Relaxed point defects in CsRbSi2Te4 (Fmm2)

Each is one defect in a periodic cell, named by the atoms that it adds and removes. Nearby atoms may have rearranged, and its site needn't be the most stable one. Unless it was free, the lattice is the bulk crystal's, which may come from another functional.

One Cs vacancy (Cs5Rb6Si12Te24, charge -1), relaxed in r2SCAN:
47
Lattice="-7.2528 7.5393 0 7.2528 7.5393 0 -7.2528 0 -19.3101" pbc="T T T"
Rb -5.037 7.254 -18.514
Rb -9.467 7.804 -18.519
Si -1.215 7.499 -17.967
Si -13.288 7.559 -17.967
Te -7.362 5.157 -16.694
Te -7.142 9.908 -16.698
Cs -3.627 11.296 -16.096
Te -12.042 7.502 -15.895
Te -2.461 7.55 -15.894
Si -7.281 6.308 -14.557
Si -7.225 8.761 -14.559
Te -9.169 5.576 -12.962
Te -5.344 5.561 -13.042
Te -9.158 9.512 -13.04
Te -5.338 9.496 -12.965
Rb -2.155 7.482 -12.288
Rb 2.161 7.594 -12.286
Si -6.026 7.499 -11.523
Si -8.474 7.573 -11.522
Te 0.014 5.182 -10.285
Te -0.004 9.899 -10.282
Cs -3.622 3.768 -9.748
Cs -3.624 11.309 -9.722
Te -4.709 7.509 -9.456
Te -9.787 7.572 -9.454
Si 0.006 6.312 -8.119
Si 0.003 8.762 -8.121
Te -1.908 5.576 -6.572
Te 1.913 5.568 -6.566
Te -1.9 9.513 -6.565
Te 1.914 9.5 -6.573
Rb -9.405 7.535 -5.798
Rb -5.091 7.537 -5.8
Si -1.221 7.541 -5.073
Si 1.23 7.536 -5.071
Te 0 2.37 -3.858
Te 0 12.698 -3.863
Cs -3.624 3.766 -3.207
Cs -3.626 11.306 -3.158
Te -2.509 7.523 -3.005
Te 2.52 7.549 -3.004
Si -0.014 1.216 -1.69
Si 0.022 13.847 -1.693
Te -5.255 5.654 -0.196
Te 5.264 9.409 -0.193
Te 1.821 2.049 -0.113
Te -1.812 13.01 -0.117

One Rb vacancy (Cs6Rb5Si12Te24, charge -1), relaxed in r2SCAN:
47
Lattice="-7.2528 7.5393 0 7.2528 7.5393 0 -7.2528 0 -19.3101" pbc="T T T"
Rb -5.485 7.517 -18.804
Si -13.409 7.538 -17.955
Si -1.362 7.531 -17.997
Te -7.127 5.085 -16.614
Te -7.131 9.958 -16.628
Cs -3.527 3.598 -16.21
Cs -3.54 11.476 -16.2
Te -2.732 7.534 -15.981
Te -12.277 7.539 -15.812
Si -7.146 6.299 -14.519
Si -7.146 8.763 -14.522
Te -9.077 5.571 -12.969
Te -9.076 9.501 -12.976
Te -5.264 5.565 -12.925
Te -5.263 9.499 -12.927
Rb -2.072 7.53 -12.359
Rb 2.227 7.543 -12.215
Si -8.409 7.537 -11.48
Si -5.956 7.533 -11.445
Te 0.011 5.163 -10.298
Te 0.012 9.91 -10.296
Cs -3.599 3.769 -9.655
Cs -3.599 11.305 -9.675
Te -9.748 7.538 -9.435
Te -4.664 7.535 -9.374
Si 0.002 6.313 -8.14
Si 0.004 8.763 -8.137
Te -1.89 5.577 -6.571
Te 1.922 5.569 -6.61
Te -1.889 9.506 -6.57
Te 1.928 9.498 -6.606
Rb -9.382 7.532 -5.793
Rb -5.054 7.542 -5.682
Si -1.203 7.54 -5.06
Si 1.245 7.534 -5.11
Te -0.038 2.373 -3.848
Te -0.036 12.701 -3.848
Cs -3.642 3.821 -3.21
Cs -3.643 11.251 -3.191
Te 2.587 7.532 -3.08
Te -2.397 7.538 -2.953
Si -0.087 1.223 -1.677
Si -0.08 13.846 -1.675
Te 5.221 5.565 -0.181
Te 5.204 9.486 -0.19
Te 1.812 1.949 -0.14
Te -5.423 5.595 -0.146

One Si vacancy (Cs6Rb6Si11Te24, charge +2), loosely relaxed in r2SCAN:
47
Lattice="-7.2528 7.5393 0 7.2528 7.5393 0 -7.2528 0 -19.3101" pbc="T T T"
Rb -5.082 7.651 -18.665
Rb -9.356 7.62 -18.648
Si -13.264 7.693 -17.984
Si -1.202 7.712 -17.989
Te -7.187 5.138 -16.793
Te -7.199 9.914 -16.641
Cs -3.518 3.881 -16.188
Cs -3.626 11.428 -16.164
Te -11.929 7.715 -15.951
Te -2.532 7.698 -15.955
Si -7.167 6.205 -14.609
Si -7.193 8.656 -14.553
Te -5.253 5.449 -13.055
Te -9.009 5.359 -13.004
Te -9.136 9.287 -13.003
Te -5.303 9.387 -12.968
Rb -2.12 7.337 -12.422
Rb -4.944 14.646 -12.433
Si -8.403 7.342 -11.509
Si -5.953 7.379 -11.53
Te 0.042 4.842 -10.344
Cs -3.587 3.485 -9.909
Cs -3.536 11.02 -9.694
Te -4.584 7.251 -9.5
Te -9.732 7.243 -9.448
Te 0.323 8.485 -9.162
Si 0.023 6.123 -8.285
Te -2.04 5.833 -6.812
Te 0.888 9.764 -6.744
Te 1.928 5.725 -6.648
Rb -5.26 7.823 -5.931
Rb -2.115 0.237 -5.821
Te -1.634 9.833 -5.502
Si 1.047 7.519 -5.113
Si -1.331 7.427 -4.965
Te -0.032 2.615 -3.877
Te 0.006 12.96 -3.911
Te 2.464 7.94 -3.215
Cs -3.642 3.964 -3.146
Te -2.884 7.608 -3.082
Cs -3.863 11.737 -2.989
Si 0.012 1.423 -1.728
Si 0.026 14.055 -1.724
Te -1.888 2.135 -0.174
Te 1.933 2.108 -0.181
Te -5.354 5.719 -0.167
Te 5.388 5.747 -0.176

One Si vacancy (Cs6Rb6Si11Te24, charge -2), loosely relaxed in r2SCAN:
47
Lattice="-7.2528 7.5393 0 7.2528 7.5393 0 -7.2528 0 -19.3101" pbc="T T T"
Te -12.6 9.508 -19.297
Te -1.9 9.51 -19.293
Rb -9.393 7.531 -18.895
Rb -5.093 7.529 -18.867
Si -13.27 7.536 -17.819
Si -1.22 7.538 -17.82
Te -7.247 5.127 -16.829
Te -7.252 9.802 -16.723
Cs -3.597 3.746 -16.112
Cs -3.65 11.285 -16.104
Te -11.904 7.54 -15.797
Te -2.588 7.535 -15.801
Si -7.244 6.184 -14.622
Si -7.255 8.628 -14.567
Te -9.121 5.374 -13.074
Te -5.357 5.392 -13.079
Te -9.184 9.325 -13.035
Te -5.337 9.342 -13.03
Rb -2.13 7.134 -12.187
Rb 2.154 7.107 -12.189
Si -8.475 7.344 -11.553
Si -6.03 7.352 -11.557
Te 0.012 4.792 -10.309
Te 0.044 8.929 -9.929
Cs -3.444 10.946 -9.562
Cs -3.74 3.412 -9.529
Te -9.769 7.216 -9.493
Te -4.715 7.227 -9.51
Si 0.007 6.735 -8.746
Te -1.893 6.346 -7.061
Te 1.844 6.288 -7.009
Te -2.197 10.326 -6.218
Te 2.195 10.28 -6.209
Rb -5.031 7.715 -5.713
Rb 4.986 7.671 -5.677
Si -1.234 8.207 -5.366
Si 1.199 8.183 -5.352
Te -0.012 2.411 -3.691
Te -0.007 12.78 -3.724
Te -2.329 7.487 -3.229
Te 2.266 7.478 -3.197
Cs -3.627 3.776 -3.011
Cs -3.656 11.32 -3.003
Si 0.001 1.247 -1.56
Si 0.004 13.882 -1.581
Te -5.34 5.584 -0.003
Te 5.354 5.584 0.002

One Si vacancy (Cs6Rb6Si11Te24, charge +1, atomic moments summing to 0.6 μB), loosely relaxed in r2SCAN:
47
Lattice="-7.2528 7.5393 0 7.2528 7.5393 0 -7.2528 0 -19.3101" pbc="T T T"
Rb -9.405 7.579 -18.694
Rb -5.118 7.602 -18.692
Si -13.305 7.69 -17.919
Si -1.249 7.71 -17.929
Te -7.234 5.113 -16.765
Te -7.237 9.844 -16.62
Cs -3.523 3.847 -16.14
Cs -3.69 11.416 -16.096
Te -11.984 7.691 -15.876
Te -2.58 7.69 -15.893
Si -7.19 6.159 -14.569
Si -7.22 8.61 -14.512
Te -9.039 5.315 -12.966
Te -5.256 5.412 -13.036
Te -9.169 9.241 -12.966
Te -5.308 9.351 -12.961
Rb -2.06 7.263 -12.325
Rb -4.971 14.609 -12.299
Si -8.392 7.303 -11.49
Si -5.951 7.349 -11.521
Te 0.085 4.739 -10.313
Cs -3.618 3.437 -9.772
Te 0.217 8.691 -9.561
Cs -3.378 10.937 -9.613
Te -4.608 7.22 -9.478
Te -9.664 7.21 -9.4
Si 0.058 6.409 -8.534
Te -1.942 6.013 -6.947
Te 1.938 6.022 -6.828
Te 1.089 10.005 -6.553
Te -1.604 10.084 -6.066
Rb -5.266 7.67 -5.893
Rb -2.124 0.176 -5.747
Si -1.311 7.688 -5.154
Si 1.078 7.714 -5.179
Te -0.023 2.572 -3.825
Te -0.03 12.915 -3.807
Cs -3.701 3.859 -3.192
Te -2.743 7.539 -3.196
Te 2.467 7.745 -3.191
Cs -3.728 11.511 -3.021
Si -0.013 1.414 -1.658
Si -0.002 14.049 -1.647
Te -1.947 2.121 -0.139
Te 1.906 2.11 -0.105
Te -5.372 5.724 -0.103
Te 5.343 5.744 -0.119

One Si vacancy (Cs6Rb6Si11Te24, charge -1, atomic moments summing to 0.5 μB), relaxed in r2SCAN:
47
Lattice="-7.2528 7.5393 0 7.2528 7.5393 0 -7.2528 0 -19.3101" pbc="T T T"
Rb -9.398 7.533 -18.815
Rb -5.096 7.534 -18.796
Si -13.273 7.589 -17.851
Si -1.225 7.588 -17.849
Te -7.254 5.098 -16.787
Te -7.251 9.793 -16.683
Cs -3.583 3.762 -16.093
Cs -3.669 11.302 -16.082
Te -11.92 7.59 -15.827
Te -2.579 7.582 -15.823
Si -7.253 6.156 -14.585
Si -7.256 8.605 -14.536
Te -9.145 5.366 -13.036
Te -5.354 5.367 -13.044
Te -9.186 9.304 -13.002
Te -5.322 9.304 -13.006
Rb -2.146 7.104 -12.218
Rb 2.165 7.1 -12.224
Si -8.47 7.331 -11.533
Si -6.031 7.33 -11.539
Te 0.011 4.751 -10.254
Te 0.021 8.906 -9.923
Cs -3.446 10.937 -9.573
Cs -3.77 3.4 -9.538
Te -9.753 7.221 -9.466
Te -4.732 7.222 -9.481
Si 0.011 6.721 -8.749
Te -1.896 6.323 -7.043
Te 1.883 6.298 -7.009
Te -1.697 10.343 -6.234
Te 1.687 10.328 -6.227
Rb -5.128 7.592 -5.765
Rb -2.154 0.038 -5.737
Si -1.208 8.061 -5.297
Si 1.184 8.053 -5.286
Te -0.005 2.423 -3.733
Te 0 12.798 -3.705
Te -2.474 7.576 -3.225
Te 2.435 7.568 -3.205
Cs -3.644 3.805 -3.139
Cs -3.62 11.349 -3.137
Si 0 1.297 -1.569
Si 0.003 13.94 -1.578
Te -1.921 2.018 -0.026
Te 1.924 2.018 -0.03
Te -5.352 5.626 -0.028
Te 5.365 5.622 -0.023

One Te vacancy (Cs6Rb6Si12Te23, charge +2), relaxed in r2SCAN:
47
Lattice="-7.2528 7.5393 0 7.2528 7.5393 0 -7.2528 0 -19.3101" pbc="T T T"
Rb -5.171 7.547 -18.567
Rb -9.424 7.529 -18.542
Si -13.335 7.595 -17.981
Si -1.272 7.603 -18.019
Te -7.236 5.123 -16.59
Te -7.237 9.901 -16.57
Cs -3.601 3.772 -16.061
Te -2.583 7.574 -15.977
Cs -3.626 11.345 -16.035
Te -12.058 7.563 -15.91
Si -7.198 6.268 -14.444
Si -7.196 8.718 -14.442
Te -5.278 5.512 -12.891
Te -9.083 9.441 -12.862
Te -5.26 9.457 -12.906
Te -9.063 5.53 -12.837
Rb -2.067 7.407 -12.443
Rb 2.221 7.413 -12.289
Si -8.363 7.499 -11.368
Si -5.89 7.5 -11.398
Te -0.079 4.954 -10.372
Te -0.101 9.958 -10.418
Cs -3.685 3.633 -9.724
Cs -3.724 11.264 -9.68
Te -4.456 7.446 -9.383
Te -9.74 7.465 -9.34
Si -0.63 8.567 -8.573
Si -0.276 6.256 -8.355
Te 1.954 6.332 -7.025
Te -1.957 5.548 -6.586
Te -1.084 9.611 -6.356
Rb -5.148 7.708 -5.797
Rb -2.036 0.201 -5.739
Si -1.26 7.394 -4.997
Si 1.05 7.025 -4.828
Te -0.004 12.805 -3.929
Te -0.003 2.585 -3.85
Cs -3.552 11.277 -3.154
Cs -3.706 3.833 -3.126
Te 2.579 7.508 -3.089
Te -2.648 7.552 -3.037
Si -0.018 13.958 -1.755
Si -0.01 1.344 -1.72
Te -1.951 2.04 -0.199
Te -5.412 5.636 -0.177
Te 5.309 5.663 -0.243
Te 1.878 2.033 -0.14

One Te vacancy (Cs6Rb6Si12Te23, charge -2), loosely relaxed in r2SCAN:
47
Lattice="-7.2528 7.5393 0 7.2528 7.5393 0 -7.2528 0 -19.3101" pbc="T T T"
Rb -5.094 7.322 -18.496
Rb -9.31 7.351 -18.514
Si -13.233 7.467 -18.033
Si -1.156 7.488 -18.012
Te -7.274 4.744 -16.731
Te -7.148 9.649 -16.546
Cs -3.503 3.68 -16.117
Te -11.966 7.513 -15.954
Cs -3.678 11.166 -16.008
Te -2.411 7.414 -15.924
Si -7.248 6.087 -14.651
Si -7.358 8.439 -14.358
Te -4.979 6.111 -13.443
Te -9.56 9.155 -13.185
Te -8.665 5.216 -12.672
Te -4.935 10.386 -12.593
Rb -4.861 14.051 -12.431
Si -6.086 8.167 -12.14
Rb -2.116 8.114 -12.026
Si -8.403 7.574 -11.528
Cs -3.706 3.824 -10.105
Te -0.15 5.436 -10.122
Te -4.997 7.499 -9.805
Te -9.818 7.471 -9.482
Cs -3.97 11.215 -9.172
Si -0.098 9.03 -8.142
Si -0.105 6.581 -7.954
Te 1.833 9.612 -6.467
Te -1.974 5.674 -6.435
Te 1.794 5.71 -6.405
Te -1.976 9.597 -6.395
Rb -5.153 7.545 -6.111
Rb 5.001 7.59 -5.844
Si -1.303 7.635 -4.929
Si 1.146 7.69 -4.938
Te 0.031 2.32 -3.897
Te 0.009 12.71 -3.927
Cs -3.598 3.822 -3.288
Cs -3.654 11.372 -3.25
Te -2.621 7.612 -2.872
Te 2.477 7.632 -2.877
Si 0.048 1.169 -1.735
Si 0.035 13.801 -1.742
Te -1.857 1.911 -0.194
Te -5.324 5.475 -0.187
Te -5.278 9.427 -0.206
Te -1.869 13.061 -0.19

One Te vacancy (Cs6Rb6Si12Te23, charge +1, atomic moments summing to 0.5 μB), loosely relaxed in r2SCAN:
47
Lattice="-7.2528 7.5393 0 7.2528 7.5393 0 -7.2528 0 -19.3101" pbc="T T T"
Rb -5.139 7.545 -18.687
Rb -9.402 7.516 -18.474
Si -1.243 7.598 -18.021
Si -13.303 7.582 -17.938
Te -7.181 5.172 -16.579
Te -7.163 9.924 -16.628
Cs -3.568 3.761 -16.055
Te -2.618 7.577 -16.02
Cs -3.564 11.357 -16.022
Te -12.071 7.548 -15.836
Si -7.125 8.79 -14.462
Si -7.163 6.344 -14.436
Te -5.155 9.486 -12.957
Te -5.27 5.557 -12.873
Te -9.075 5.666 -12.883
Te -9.01 9.588 -12.923
Rb -1.989 7.3 -12.527
Rb 2.182 7.517 -12.15
Si -8.335 7.634 -11.424
Si -5.843 7.583 -11.403
Te -0.17 4.803 -10.306
Te -0.297 9.713 -10.346
Cs -3.673 11.482 -9.734
Cs -3.953 3.71 -9.594
Te -9.676 7.635 -9.369
Te -4.124 7.671 -9.415
Si -1.468 8.295 -8.726
Si -0.45 6.215 -8.351
Te 1.844 6.59 -7.168
Te -1.879 5.215 -6.459
Te -1.456 9.355 -6.373
Rb -2.015 0.198 -5.766
Rb -4.98 7.698 -5.752
Si -1.319 7.216 -4.971
Si 1.01 7.093 -4.903
Te 0.072 12.832 -3.914
Te 0.07 2.554 -3.809
Te 2.594 7.523 -3.174
Cs -3.454 11.218 -3.209
Cs -3.69 3.769 -3.122
Te -2.579 7.423 -2.915
Si 0.074 1.331 -1.683
Si 0.056 13.951 -1.726
Te 5.35 5.665 -0.253
Te -1.877 2.051 -0.184
Te -5.355 5.621 -0.122
Te -5.302 9.561 -0.084

One Te vacancy (Cs6Rb6Si12Te23, charge -1, atomic moments summing to 0.5 μB), loosely relaxed in r2SCAN:
47
Lattice="-7.2528 7.5393 0 7.2528 7.5393 0 -7.2528 0 -19.3101" pbc="T T T"
Rb -9.308 7.455 -18.643
Rb -5.065 7.561 -18.591
Si -13.249 7.487 -17.99
Si -1.19 7.519 -17.936
Te -7.11 5.055 -16.766
Te -7.211 9.945 -16.755
Cs -3.52 11.252 -16.053
Cs -3.545 3.729 -16.047
Te -11.894 7.515 -15.964
Te -2.437 7.478 -15.844
Si -7.185 6.227 -14.583
Si -7.102 8.663 -14.631
Te -5.14 5.678 -13.067
Te -9.17 9.161 -13.133
Te -5.365 9.683 -12.856
Te -8.958 5.084 -12.775
Rb -4.891 14.457 -12.425
Rb -2.126 7.932 -12.152
Si -8.415 7.289 -11.56
Si -5.986 7.547 -11.538
Te -0.098 5.453 -10.252
Cs -3.516 3.702 -9.825
Te -9.749 7.472 -9.498
Cs -3.901 11.291 -9.481
Te -4.723 7.453 -9.435
Si -0.131 9.044 -8.244
Si -0.115 6.59 -8.056
Te 1.824 9.611 -6.584
Te -2.011 5.713 -6.544
Te 1.775 5.696 -6.526
Te -2.004 9.642 -6.497
Rb -5.153 7.591 -5.783
Rb 4.977 7.566 -5.82
Si 1.137 7.688 -5.056
Si -1.312 7.674 -5.045
Te -0.066 12.718 -3.86
Te -0.053 2.368 -3.823
Cs -3.668 3.827 -3.303
Cs -3.72 11.387 -3.238
Te -2.597 7.618 -2.964
Te 2.429 7.635 -2.973
Si -0.002 1.202 -1.674
Si -0.029 13.831 -1.686
Te -5.307 9.446 -0.168
Te 1.888 13.045 -0.162
Te -1.881 1.96 -0.099
Te 5.319 5.575 -0.121

One interstitial Cs atom (Cs7Rb6Si12Te24, charge +1), loosely relaxed in r2SCAN:
49
Lattice="-7.2528 7.5393 0 7.2528 7.5393 0 -7.2528 0 -19.3101" pbc="T T T"
Te -12.541 9.344 -19.307
Te -1.852 9.356 -19.28
Rb -9.329 7.451 -18.626
Rb -5.03 7.475 -18.62
Si -13.221 7.339 -17.878
Si -1.16 7.351 -17.85
Te -7.149 9.913 -16.737
Te -7.161 5.223 -16.562
Cs -3.769 3.512 -16.14
Cs -3.291 11.054 -16.088
Te -11.882 7.255 -15.819
Te -2.461 7.275 -15.76
Si -7.138 8.835 -14.532
Si -7.139 6.403 -14.425
Rb -7.164 12.627 -14.178
Te -9.036 9.668 -13.014
Te -5.241 9.663 -12.997
Te -9.062 5.749 -12.873
Te -5.206 5.753 -12.876
Cs 2.199 8.034 -12.065
Rb -2.129 7.99 -11.978
Si -8.365 7.75 -11.422
Si -5.93 7.744 -11.416
Te -0.012 5.437 -10.24
Te -0.016 10.326 -10.061
Cs -3.615 4.068 -9.482
Cs -3.619 11.634 -9.511
Te -9.613 7.87 -9.344
Te -4.676 7.864 -9.344
Si 0.003 6.571 -8.053
Si -0.002 9.03 -7.986
Te -1.875 5.771 -6.497
Te 1.902 5.779 -6.518
Te 1.934 9.692 -6.451
Te -1.922 9.697 -6.435
Rb -2.121 0.061 -5.672
Rb -5.1 7.616 -5.675
Si -1.207 7.719 -4.975
Si 1.24 7.718 -4.978
Te 0.019 12.663 -3.793
Te 0.025 2.355 -3.645
Cs -3.547 3.863 -3.187
Cs -3.671 11.407 -3.156
Te -2.529 7.66 -2.933
Te 2.557 7.656 -2.93
Si 0.042 1.107 -1.552
Si 0.036 13.736 -1.611
Te 1.949 12.945 -0.077
Te -1.869 12.967 -0.05

One interstitial Rb atom (Cs6Rb7Si12Te24, charge +1), loosely relaxed in r2SCAN:
49
Lattice="-7.2528 7.5393 0 7.2528 7.5393 0 -7.2528 0 -19.3101" pbc="T T T"
Rb -9.476 7.395 -18.721
Rb -5.165 7.387 -18.713
Si -13.355 7.289 -17.903
Si -1.294 7.286 -17.898
Te -7.297 9.835 -16.805
Te -7.301 5.145 -16.667
Cs -3.927 3.444 -16.163
Cs -3.442 10.989 -16.152
Te -12.031 7.204 -15.829
Te -2.609 7.197 -15.82
Si -7.287 8.746 -14.608
Si -7.284 6.315 -14.524
Rb -7.31 12.539 -14.249
Te -9.198 9.552 -13.081
Te -5.378 9.572 -13.085
Te -9.204 5.661 -12.965
Te -5.346 5.665 -12.983
Rb -2.231 7.926 -12.084
Rb 2.185 7.902 -12.064
Si -8.493 7.641 -11.499
Si -6.057 7.645 -11.511
Te -0.034 5.392 -10.39
Te -0.025 10.208 -10.209
Cs -3.638 3.954 -9.622
Cs -3.671 11.509 -9.631
Te -9.755 7.741 -9.428
Te -4.781 7.74 -9.449
Si -0.05 6.49 -8.182
Si -0.047 8.945 -8.111
Te -1.95 5.693 -6.649
Te 1.834 5.682 -6.64
Te -1.973 9.618 -6.565
Te 1.864 9.612 -6.547
Rb -5.194 7.532 -5.768
Rb 5.047 7.526 -5.748
Si -1.286 7.625 -5.109
Si 1.16 7.618 -5.101
Te -0.075 12.607 -3.838
Te -0.075 2.282 -3.697
Cs -3.674 3.754 -3.24
Cs -3.743 11.289 -3.236
Te -2.6 7.541 -3.06
Te 2.451 7.531 -3.037
Si -0.078 13.675 -1.651
Si -0.076 1.045 -1.597
Te -1.99 12.903 -0.105
Te 1.84 12.903 -0.11
Te -5.422 9.295 -0.028
Te 5.266 9.284 -0.03

One interstitial Si atom (Cs6Rb6Si13Te24, charge +2), relaxed in r2SCAN:
49
Lattice="-7.2528 7.5393 0 7.2528 7.5393 0 -7.2528 0 -19.3101" pbc="T T T"
Te -1.741 5.786 -19.26
Rb -4.993 7.97 -18.615
Si -13.048 7.772 -18
Si -1.013 7.768 -17.841
Si -9.425 7.73 -17.657
Te -7.955 5.675 -16.736
Te -7.865 9.669 -16.661
Cs -3.807 4.224 -16.138
Te -11.527 7.82 -15.982
Cs -4.072 11.412 -16.002
Te -2.315 7.87 -15.776
Si -7.657 6.39 -14.354
Si -7.639 8.806 -14.327
Te -5.657 5.578 -13.035
Te -5.619 9.532 -12.996
Te -9.519 5.595 -12.854
Te -9.513 9.568 -12.831
Rb -2.331 7.543 -12.053
Rb 1.903 7.56 -12.014
Si -6.292 7.55 -11.483
Si -8.748 7.572 -11.372
Te -0.155 5.089 -10.199
Te -0.139 9.907 -10.11
Cs -3.806 3.77 -9.456
Te -4.952 7.517 -9.472
Cs -3.766 11.276 -9.481
Te -9.975 7.545 -9.293
Si -0.117 6.22 -8.033
Si -0.084 8.675 -7.999
Te 1.763 5.419 -6.467
Te -2.045 5.516 -6.497
Te 1.845 9.342 -6.436
Te -1.957 9.436 -6.431
Rb -5.146 7.594 -5.801
Rb -2.194 14.978 -5.681
Si -1.337 7.428 -4.965
Si 1.119 7.376 -4.977
Te 0.053 2.485 -3.812
Te 0.088 12.816 -3.705
Cs -3.784 3.56 -3.325
Cs -3.274 11.137 -3.167
Te 2.485 7.3 -2.917
Te -2.639 7.361 -2.9
Si 0.123 1.353 -1.653
Si 0.139 13.988 -1.576
Rb -0.177 5.254 -1.34
Te -5.175 9.727 -0.169
Te -1.769 2.124 -0.074
Te -5.113 5.793 -0.103

One interstitial Si atom (Cs6Rb6Si13Te24, charge -2), loosely relaxed in r2SCAN:
49
Lattice="-7.2528 7.5393 0 7.2528 7.5393 0 -7.2528 0 -19.3101" pbc="T T T"
Rb -9.186 7.521 -19.103
Rb -4.922 7.642 -18.781
Si -13.116 7.495 -18.078
Si -1.064 7.511 -18.088
Te -7.11 5.238 -16.941
Te -7.21 9.936 -16.916
Cs -3.531 3.761 -16.21
Cs -3.473 11.342 -16.226
Te -11.826 7.544 -16.014
Te -2.354 7.559 -16.023
Si -7.165 6.36 -14.747
Si -7.232 8.808 -14.725
Te -5.162 5.708 -13.285
Te -5.293 9.623 -13.267
Te -8.996 5.551 -13.19
Te -9.112 9.446 -13.122
Rb -2.055 7.631 -12.323
Rb 2.313 7.578 -12.102
Si -6.013 7.648 -11.785
Si -8.447 7.49 -11.481
Te -0.028 9.914 -10.364
Te 0.099 5.162 -10.261
Cs -3.665 4.088 -10.068
Te -4.668 7.781 -9.736
Cs -3.473 11.594 -9.551
Te -3.407 0.609 -8.756
Si -0.005 6.419 -8.144
Si 0.316 8.828 -8.141
Si 2.328 9.673 -7.296
Te -2.15 5.739 -6.845
Te -1.592 9.691 -6.607
Te 1.589 5.397 -6.357
Rb -5.302 7.4 -6.23
Rb -2.227 14.713 -5.639
Si -1.514 7.59 -5.195
Te 2.133 9.018 -4.753
Si 0.699 6.971 -4.517
Te 0.08 2.097 -4.053
Te 0.135 12.509 -3.865
Cs -3.668 11.48 -3.385
Cs -2.946 4.179 -3.256
Te -3.099 7.825 -3.336
Te 0.661 6.019 -2.25
Si 0.159 1.104 -1.838
Si 0.151 13.741 -1.776
Te -1.753 1.911 -0.314
Te -5.207 9.448 -0.282
Te -5.202 5.482 -0.205
Te -1.788 13.073 -0.236

One interstitial Si atom (Cs6Rb6Si13Te24, charge -4), relaxed in r2SCAN:
49
Lattice="-7.2528 7.5393 0 7.2528 7.5393 0 -7.2528 0 -19.3101" pbc="T T T"
Rb -5.107 7.221 -18.616
Rb -9.292 7.36 -18.504
Si -13.304 7.654 -18.108
Si -1.224 7.582 -17.782
Te -7.159 4.639 -16.823
Te -7.17 9.299 -16.385
Cs -3.811 11.32 -16.442
Te -11.996 7.61 -16.037
Cs -3.203 3.756 -15.844
Te -3.598 7.575 -15.437
Si -6.956 5.935 -14.715
Si -5.875 8.112 -14.425
Te -9.262 5.774 -13.473
Te -5.239 10.51 -13.19
Si -7.543 11.625 -13.198
Te -5.582 4.777 -12.835
Te -9.243 9.663 -12.628
Rb 2.209 7.697 -12.227
Rb -2.182 7.789 -12.213
Si -6.034 7.213 -12.079
Si -8.389 7.431 -11.713
Te -0.072 5.224 -10.826
Te 0.044 10.039 -10.072
Te -4.876 7.564 -9.864
Cs -3.819 11.27 -9.77
Cs -3.506 3.84 -9.575
Te -9.565 7.19 -9.529
Si -0.017 6.435 -8.175
Si -0.038 8.886 -7.905
Te -1.972 5.788 -6.478
Te 1.881 5.756 -6.423
Te -2.021 9.776 -6.423
Te 1.913 9.763 -6.388
Rb -5.14 7.642 -6.049
Rb -2.26 0.078 -5.866
Si 1.164 7.737 -5.016
Si -1.283 7.757 -5.03
Te -0.031 2.382 -3.932
Te -0.018 12.821 -3.923
Cs -3.577 3.905 -3.253
Cs -3.679 11.48 -3.229
Te -2.542 7.716 -2.918
Te 2.413 7.738 -2.893
Si -0.029 1.264 -1.723
Si 0.014 13.907 -1.712
Te -5.223 5.691 -0.294
Te -5.326 9.618 -0.302
Te 5.302 9.444 -0.198
Te -1.785 13.112 -0.094

One interstitial Si atom (Cs6Rb6Si13Te24, charge +1, atomic moments summing to 0.5 μB), relaxed in r2SCAN:
49
Lattice="-7.2528 7.5393 0 7.2528 7.5393 0 -7.2528 0 -19.3101" pbc="T T T"
Te -1.741 5.717 -19.202
Rb -5.105 7.884 -18.517
Si -13.111 7.836 -17.992
Si -1.072 7.755 -17.829
Si -9.498 8.068 -17.724
Te -8.204 5.916 -17.063
Te -7.789 9.801 -16.569
Te -11.611 7.942 -15.983
Cs -4.027 11.5 -15.958
Cs -3.835 4.256 -15.922
Te -2.347 7.898 -15.751
Si -7.39 6.181 -14.499
Si -7.499 8.631 -14.362
Te -5.518 9.454 -12.998
Te -9.314 5.53 -12.906
Te -9.38 9.478 -12.878
Te -5.421 5.49 -12.694
Rb 2.006 7.533 -12.095
Rb -2.332 7.537 -12.006
Si -8.649 7.51 -11.398
Si -6.2 7.523 -11.409
Te -0.112 5.083 -10.221
Te -0.083 9.866 -10.128
Cs -3.691 11.34 -9.588
Cs -3.791 3.816 -9.511
Te -9.947 7.552 -9.341
Te -4.941 7.695 -9.337
Si -0.098 6.197 -8.05
Si -0.081 8.65 -8.015
Te 1.788 5.416 -6.478
Te -2.022 5.466 -6.514
Te -1.984 9.392 -6.469
Te 1.827 9.345 -6.434
Rb -5.176 7.56 -5.755
Rb -2.23 14.992 -5.724
Si -1.349 7.397 -4.997
Si 1.105 7.364 -4.986
Te -0.054 2.458 -3.82
Te 0.017 12.806 -3.681
Cs -3.873 3.547 -3.28
Cs -3.359 11.122 -3.194
Te -2.659 7.346 -2.934
Te 2.424 7.283 -2.899
Si 0.008 1.342 -1.645
Si 0.091 13.979 -1.545
Rb -0.26 5.214 -1.33
Te 1.949 2.242 -0.203
Te -1.914 2.056 -0.089
Te -5.116 5.872 -0.101
